Monoclinic LaLu3Co2Sn5 from first principles

This crystal was modelled from Y4Co2Sn5 (C2/m; itself a constructed crystal) by replacing Y by Lu, then replacing 25% of the Lu by La in an ordered pattern.

We optimised the atoms and lattice with plane-wave r2SCAN, keeping the symmetry. For comparison we relaxed it with the hybrid HSE06 and PBEsol.

Computing times, on virtual CPUs of a shared AMD EPYC server
Method | k-points | One run
r2SCAN | 7×7×7 | 2.7 min on 4 CPUs
PBEsol | 7×7×7 | 99 s on 4 CPUs
r2SCAN (second run) | 7×7×7 | 3.6 min on 2 CPUs
HSE06 | 7×7×7 | 4.1 min on 16 CPUs
HSEsol | 7×7×7 | 3.3 min on 16 CPUs
One run is the wall time to compute the 11-atom cell from scratch, at fixed geometry with those k-points, plus any analysis of its bands, orbitals and charges, which differs between methods.

The properties listed below are for a state with no moment on Co. HSE06 tends to make a metal's bands too wide and its moments too large, so a GGA is often nearer to measurement. The density of states is a broadened average over interpolated bands, and can be 20% or more from the value at the Fermi level itself.

The crystal is monoclinic (Cm). Its primitive cell in extended XYZ format, in Å:
11
Lattice="0 0 -4.4236 -4.4835 -5.011 2.2118 -6.7376 5.2488 2.2118" pbc="T T T"
Co -8.825 1.037 0
Co -2.357 -0.636 0
La -4.623 -1.574 -2.212
Lu -6.703 1.693 2.212
Lu -2.232 1.162 -2.212
Lu -9.029 -0.945 2.212
Sn -6.656 5.124 -2.212
Sn -7.998 3.483 0
Sn -3.102 -3.233 0
Sn -6.914 -0.65 0
Sn -4.403 0.978 0

At 0 K, the machine-learned potential PET-OMat-S finds no imaginary vibration in a supercell of 22 atoms. Its r2SCAN energy of mixing from Lu4Co2Sn5 and La4Co2Sn5 in the C2/m structure is −3 meV/atom.

Formation energy (eV/atom): r2SCAN gives −0.531, HSE06 gives −0.502, PBEsol gives −0.586
Volume per atom (Å³): r2SCAN gives 23.04, HSE06 gives 23.03, PBEsol gives 22.40
Density of states within 0.4 eV of E_F (states/eV per atom): r2SCAN gives 0.53, HSE06 gives 0.39, PBEsol gives 0.60

It has no band gap in r2SCAN, and the states at the Fermi level are mainly Co d, Lu d and Sn p. It has none in HSE06 or HSEsol either.